Relaxed point defects in YSc3O6 (P21/m)

Each is one defect in a periodic cell, named by the atoms that it adds and removes. Nearby atoms may have rearranged, and its site needn't be the most stable one. Unless it was free, the lattice is the bulk crystal's, which may come from another functional.

Ca in place of one Sc atom (CaO48Sc23Y8, charge +1), loosely relaxed in r2SCAN:
80
Lattice="-5.9269 0 -8.359 8.6502 -6.3667 0.001 -8.6502 -6.3667 -0.001" pbc="T T T"
Sc -8.823 -8.676 -8.261
Sc -8.545 -5.519 -8.308
Sc -0.073 -5.534 -8.272
Sc -8.744 -2.362 -8.252
O -7.047 -10.358 -8
O 1.552 -7.226 -7.994
O -7.052 -7.093 -7.957
O -7.029 -4.05 -7.958
O -2.184 -8.693 -7.492
O -2.141 -5.521 -7.481
O -11.438 -5.215 -7.466
O -2.189 -2.325 -7.498
O -3.891 -10.766 -6.755
Y -6.037 -8.735 -6.785
Y 2.711 -5.659 -6.785
Y -5.817 -5.581 -6.716
Y -5.954 -2.422 -6.748
O -4.195 -0.933 -6.475
O -4.11 -7.161 -6.425
O -4.122 -3.998 -6.439
O -8.358 -8.78 -6.236
O 0.222 -8.76 -6.196
O -8.822 -5.6 -6.214
O 0.295 -5.584 -6.21
Sc -2.874 -5.543 -5.566
Sc -2.935 -2.404 -5.574
Sc -2.789 -8.66 -5.524
Ca -11.271 -5.669 -5.368
O -6.219 -10.343 -5.072
O 2.284 -7.181 -4.961
O -6.389 -7.144 -5.008
O -6.401 -4.025 -5.015
Sc -8.496 -7.198 -4.946
Sc 0.186 -7.159 -4.928
Sc -8.507 -3.988 -4.942
Sc 0.2 -3.998 -4.944
O -1.872 -4.005 -4.652
O -1.889 -7.119 -4.612
O -1.851 -10.15 -4.481
O -1.812 -1.086 -4.432
O -4 -8.711 -3.724
O -4.015 -5.552 -3.694
O -4.034 -2.433 -3.672
O 4.649 -5.579 -3.557
Sc -6.058 -8.768 -3.461
Sc 2.55 -8.748 -3.495
O -8.219 -5.607 -3.456
Sc -6.103 -5.607 -3.465
O 0.445 -8.736 -3.399
O 0.497 -5.565 -3.415
Sc 2.614 -5.597 -3.428
O 0.499 -2.461 -3.43
Sc -2.981 -3.977 -2.767
Sc -3.044 -10.308 -2.734
Sc -3.071 -7.124 -2.696
Sc -3.06 -0.837 -2.713
O -6.242 -3.984 -2.255
O -6.142 -7.191 -2.191
O 2.506 -7.204 -2.152
O 2.521 -3.984 -2.178
O -1.795 -11.931 -1.905
O -1.839 -8.662 -1.854
O -1.743 -5.575 -1.925
O -1.785 -2.444 -1.869
Y -0.024 -10.383 -1.655
Y -8.697 -7.196 -1.709
Y 0.047 -7.175 -1.659
Y 0.085 -3.994 -1.656
O -3.753 -10.292 -0.814
O 4.9 -7.149 -0.805
O -3.755 -4.006 -0.825
O -3.826 -6.979 -0.725
O -7.653 -5.673 -0.494
O 1.126 -8.751 -0.366
O 1.202 -5.572 -0.384
O 1.149 -2.397 -0.41
Sc 2.849 -10.068 -0.338
Sc -6.006 -7.153 -0.085
Sc 2.835 -7.067 -0.056
Sc 2.851 -3.94 -0.084

Ca in place of one Sc atom (CaO108Sc53Y18, charge -1), relaxed in r2SCAN:
180
Lattice="-8.6502 -9.55 -0.001 2.7233 -9.55 -8.358 5.9269 -9.55 8.359" pbc="T T T"
O 1.573 -10.344 -7.993
O -2.169 -15.105 -7.5
Y -5.931 -18.305 -6.726
Y 2.681 -11.94 -6.737
O -4.203 -19.999 -6.498
O -4.201 -16.608 -6.5
O 0.265 -15.111 -6.209
O 0.251 -11.935 -6.209
Ca -2.837 -18.303 -5.585
Sc -2.941 -15.118 -5.591
Sc -2.93 -11.935 -5.599
Sc 0.136 -16.696 -4.926
Sc 0.145 -13.525 -4.931
O 2.264 -13.527 -4.949
Sc 0.16 -10.342 -4.933
O 2.272 -10.338 -4.942
O 2.273 -7.17 -4.944
O -1.927 -13.505 -4.668
O -1.92 -10.34 -4.676
O -1.871 -20.054 -4.554
O -1.871 -16.553 -4.556
O -4.028 -15.105 -3.679
O 4.631 -15.127 -3.687
O 4.62 -11.954 -3.675
O -4.018 -11.933 -3.696
O -4.032 -18.304 -3.565
O 0.458 -21.502 -3.396
O 0.445 -18.302 -3.404
Sc 2.553 -18.301 -3.432
Sc -6.091 -15.125 -3.426
O 0.456 -15.103 -3.394
Sc 2.557 -15.115 -3.424
Sc -6.092 -11.943 -3.429
O 0.443 -11.933 -3.407
Sc 2.557 -11.934 -3.424
O 0.441 -8.754 -3.398
Sc 2.571 -8.755 -3.411
O 0.444 -5.572 -3.411
Sc -3.009 -23.082 -2.765
Sc -3.009 -19.905 -2.761
Sc -3.007 -16.703 -2.762
Sc 5.637 -16.715 -2.765
Sc -3.006 -13.527 -2.766
Sc -3.003 -10.348 -2.775
O 2.465 -19.893 -2.154
O 2.461 -16.711 -2.152
O -6.191 -13.532 -2.153
O -6.203 -10.349 -2.163
O 2.458 -13.526 -2.145
O 2.444 -10.351 -2.136
O 2.445 -7.156 -2.138
O -1.782 -24.676 -1.92
O -1.778 -21.506 -1.896
O -1.767 -18.304 -1.899
O -1.774 -15.102 -1.893
O -1.769 -11.943 -1.922
O -1.787 -8.752 -1.923
O -1.773 -5.562 -1.931
Y 0.032 -23.074 -1.63
Y 0.026 -19.894 -1.636
Y 0.026 -16.71 -1.634
Y 0.035 -13.529 -1.626
Y 0.033 -10.348 -1.625
Y 0.033 -7.162 -1.627
Y 0.034 -3.983 -1.634
O 4.895 -19.891 -0.859
O 4.894 -16.717 -0.857
O -3.76 -13.532 -0.86
O 4.889 -13.539 -0.854
O -3.747 -10.384 -0.886
O -3.746 -7.12 -0.887
O -3.756 -19.906 -0.839
O -3.755 -16.708 -0.84
O 1.121 -24.646 -0.395
O 1.137 -21.48 -0.373
O 1.135 -18.303 -0.372
O 1.137 -15.123 -0.365
O -7.532 -11.96 -0.394
O 1.128 -11.938 -0.359
O 1.123 -8.755 -0.36
O 1.126 -5.574 -0.365
Sc 2.811 -23.073 -0.078
Sc 2.809 -19.891 -0.082
Sc 2.808 -16.714 -0.081
Sc -5.843 -13.531 -0.076
Sc 2.807 -13.533 -0.077
Sc -5.853 -10.362 -0.09
Sc 2.808 -10.35 -0.073
Sc 2.808 -7.163 -0.074
Sc -5.852 -7.143 -0.091
Sc -2.82 -21.497 0.077
Sc 5.83 -21.482 0.077
Sc -2.823 -18.307 0.074
Sc 5.842 -18.304 0.081
Sc -2.822 -15.118 0.077
Sc 5.83 -15.126 0.078
Sc -2.823 -11.942 0.077
Sc -2.872 -8.751 0.053
Sc -2.82 -5.559 0.076
O -1.152 -23.077 0.368
O -1.14 -19.897 0.37
O -1.14 -16.711 0.37
O 7.501 -16.715 0.367
O -1.143 -13.528 0.372
O -1.157 -10.34 0.372
O -1.158 -7.168 0.37
O -1.156 -3.983 0.356
O -4.92 -8.752 0.669
O 3.747 -21.478 0.852
O 3.747 -18.302 0.855
O -4.911 -15.121 0.859
O 3.744 -15.124 0.856
O -4.895 -11.947 0.861
O 3.74 -11.945 0.861
O 3.737 -8.756 0.86
Y -0.039 -24.67 1.62
Y -0.045 -21.49 1.623
Y -0.047 -18.302 1.624
Y -0.048 -15.121 1.627
Y -0.055 -11.936 1.631
Y -0.07 -8.755 1.619
Y -0.056 -5.568 1.629
O 1.764 -23.054 1.912
O 1.766 -19.888 1.914
O 1.768 -16.712 1.917
O 1.766 -13.532 1.92
O 1.762 -10.349 1.92
O 1.758 -7.169 1.918
O 1.759 -4.001 1.916
O -2.477 -21.488 2.149
O -2.474 -18.305 2.146
O -2.474 -15.121 2.15
O 6.173 -15.125 2.15
O -2.46 -11.944 2.149
O 6.185 -18.305 2.15
O -2.579 -8.753 2.154
Sc 2.999 -18.303 2.76
Sc 3 -15.121 2.762
Sc -5.668 -11.938 2.769
Sc 2.995 -11.939 2.765
Sc 2.985 -8.755 2.763
Sc 2.989 -5.572 2.765
O -0.46 -23.079 3.402
Sc -2.574 -19.896 3.422
O -0.459 -19.897 3.398
Sc -2.576 -16.713 3.422
O -0.459 -16.713 3.4
Sc 6.088 -16.718 3.426
Sc -2.58 -13.53 3.426
O -0.458 -13.531 3.404
Sc 6.078 -13.532 3.422
Sc -2.587 -10.358 3.432
O -0.465 -10.338 3.401
O -0.466 -7.167 3.401
O -4.651 -16.718 3.688
O 4.008 -16.712 3.684
O -4.652 -13.552 3.693
O 4.003 -13.528 3.69
O 4 -10.344 3.689
O 1.91 -18.303 4.661
O 1.911 -15.12 4.658
O 1.911 -11.936 4.662
O 1.907 -8.755 4.666
O -2.282 -21.491 4.944
O -2.283 -18.305 4.946
Sc -0.166 -18.306 4.932
O -2.281 -15.12 4.947
Sc -0.166 -15.12 4.93
Sc -0.164 -11.937 4.933
Sc 2.923 -16.708 5.584
Sc 2.914 -13.528 5.592
Sc 2.914 -10.344 5.593
O -0.274 -16.712 6.196
O -0.247 -13.528 6.204
O 4.144 -11.933 6.433
O 4.145 -8.754 6.434
Y -2.694 -16.71 6.727
Y 5.957 -10.348 6.727
O 2.171 -13.518 7.496
O -1.618 -18.303 7.976
